Relaxed structures: Fm-3m Pt(100) on Fm-3m NaBr(100)

9 cells of Pt(100) on 4 of NaBr(100), with [01-1] along [011]; the film is strained by −0.2% and −0.2% in the plane and +0.4% along its normal. The learned potential PET-MAD placed the film on the substrate, for up to three pairs of terminations. DFT then relaxed up to 6 Å on each side of the interface, with the rest of the substrate held and the rest of the film rigid, and the same atoms of each slab alone.

The interface (Br28Na28Pt54), relaxed in r2SCAN+rVV10:
110
Lattice="8.3299 0 0 0 8.3299 0 0 0 43.2" pbc="T T F"
Br 2.084 2.077 6.528
Br 6.249 2.077 6.528
Br 2.084 6.242 6.528
Br 6.249 6.242 6.528
Na 0.003 4.162 6.657
Na 4.168 4.162 6.657
Na 0.003 8.327 6.657
Na 4.168 8.327 6.657
Na 2.091 2.085 9.519
Na 6.256 2.085 9.519
Na 2.091 6.25 9.519
Na 6.256 6.25 9.519
Br 0 4.162 9.556
Br 4.165 4.162 9.556
Br 0 8.327 9.556
Br 4.165 8.327 9.556
Na 0 0 12.489
Na 4.165 0 12.489
Br 2.083 2.083 12.489
Br 6.247 2.083 12.489
Na 0 4.165 12.489
Na 4.165 4.165 12.489
Br 2.083 6.247 12.489
Br 6.247 6.247 12.489
Br 0 0 15.434
Br 4.165 0 15.434
Na 2.083 2.083 15.434
Na 6.247 2.083 15.434
Br 0 4.165 15.434
Br 4.165 4.165 15.434
Na 2.083 6.247 15.434
Na 6.247 6.247 15.434
Na 0 0 18.379
Na 4.165 0 18.379
Br 2.083 2.083 18.379
Br 6.247 2.083 18.379
Na 0 4.165 18.379
Na 4.165 4.165 18.379
Br 2.083 6.247 18.379
Br 6.247 6.247 18.379
Na 2.093 2.091 21.281
Na 6.233 2.091 21.281
Br 4.163 4.161 21.295
Br 8.329 4.161 21.334
Na 2.093 6.232 21.281
Na 6.233 6.231 21.282
Br 4.163 8.327 21.334
Br 8.328 8.327 21.356
Br 2.122 2.114 24.215
Br 6.204 2.116 24.215
Br 2.122 6.197 24.212
Br 6.203 6.196 24.212
Na 0 4.157 24.339
Na 4.162 4.157 24.296
Na 4.164 8.32 24.339
Na 8.328 8.32 24.295
Pt 2.724 2.717 26.755
Pt 5.59 2.717 26.755
Pt 2.724 5.583 26.757
Pt 5.591 5.584 26.758
Pt 8.322 2.752 27.061
Pt 8.322 5.547 27.061
Pt 2.76 8.314 27.061
Pt 5.555 8.315 27.061
Pt 8.322 8.314 27.135
Pt 4.158 4.149 28.637
Pt 4.157 1.447 28.893
Pt 1.455 4.149 28.893
Pt 6.86 4.149 28.894
Pt 4.157 6.852 28.894
Pt 1.413 1.405 28.972
Pt 6.901 1.405 28.973
Pt 1.413 6.893 28.973
Pt 6.902 6.893 28.973
Pt 2.792 2.783 30.869
Pt 5.523 2.783 30.87
Pt 8.322 2.78 30.867
Pt 2.792 5.513 30.869
Pt 5.523 5.514 30.869
Pt 8.322 5.516 30.867
Pt 2.789 8.313 30.867
Pt 5.525 8.314 30.867
Pt 8.322 8.313 30.897
Pt 1.381 1.371 32.818
Pt 4.158 1.371 32.818
Pt 6.934 1.371 32.818
Pt 1.381 4.148 32.818
Pt 4.158 4.148 32.818
Pt 6.934 4.148 32.818
Pt 1.381 6.924 32.818
Pt 4.158 6.924 32.818
Pt 6.934 6.924 32.818
Pt 2.77 2.759 34.786
Pt 5.547 2.759 34.786
Pt 8.323 2.759 34.786
Pt 2.77 5.536 34.786
Pt 5.547 5.536 34.786
Pt 8.323 5.536 34.786
Pt 2.77 8.312 34.786
Pt 5.547 8.312 34.786
Pt 8.323 8.312 34.786
Pt 1.383 1.373 36.706
Pt 4.159 1.373 36.706
Pt 6.936 1.373 36.706
Pt 1.383 4.15 36.706
Pt 4.159 4.15 36.706
Pt 6.936 4.15 36.706
Pt 1.383 6.926 36.706
Pt 4.159 6.926 36.706
Pt 6.936 6.926 36.706

The strained slab of Fm-3m Pt(100) alone (Pt54), relaxed in r2SCAN+rVV10:
54
Lattice="8.3299 0 0 0 8.3299 0 0 0 23.04" pbc="T T F"
Pt 2.769 2.747 6.658
Pt 5.546 2.747 6.659
Pt 8.322 2.747 6.659
Pt 2.769 5.523 6.658
Pt 5.545 5.523 6.659
Pt 8.322 5.523 6.659
Pt 2.769 8.3 6.658
Pt 5.545 8.3 6.659
Pt 8.322 8.3 6.659
Pt 1.381 1.359 8.592
Pt 4.157 1.359 8.592
Pt 6.934 1.358 8.592
Pt 1.381 4.135 8.592
Pt 4.157 4.135 8.592
Pt 6.934 4.135 8.592
Pt 1.381 6.912 8.592
Pt 4.157 6.912 8.592
Pt 6.934 6.912 8.592
Pt 2.769 2.746 10.548
Pt 5.546 2.746 10.548
Pt 8.322 2.746 10.548
Pt 2.769 5.523 10.548
Pt 5.546 5.523 10.548
Pt 8.322 5.523 10.548
Pt 2.769 8.299 10.548
Pt 5.546 8.299 10.548
Pt 8.322 8.299 10.548
Pt 1.381 1.357 12.501
Pt 4.158 1.357 12.501
Pt 6.934 1.357 12.501
Pt 1.381 4.134 12.501
Pt 4.158 4.134 12.501
Pt 6.934 4.134 12.501
Pt 1.381 6.91 12.501
Pt 4.158 6.91 12.501
Pt 6.934 6.91 12.501
Pt 2.77 2.745 14.469
Pt 5.547 2.745 14.469
Pt 8.323 2.745 14.469
Pt 2.77 5.522 14.469
Pt 5.547 5.522 14.469
Pt 8.323 5.522 14.469
Pt 2.77 8.298 14.469
Pt 5.547 8.298 14.469
Pt 8.323 8.298 14.469
Pt 1.383 1.359 16.388
Pt 4.159 1.359 16.388
Pt 6.936 1.359 16.388
Pt 1.383 4.136 16.388
Pt 4.159 4.136 16.388
Pt 6.936 4.136 16.388
Pt 1.383 6.912 16.388
Pt 4.159 6.912 16.388
Pt 6.936 6.912 16.388
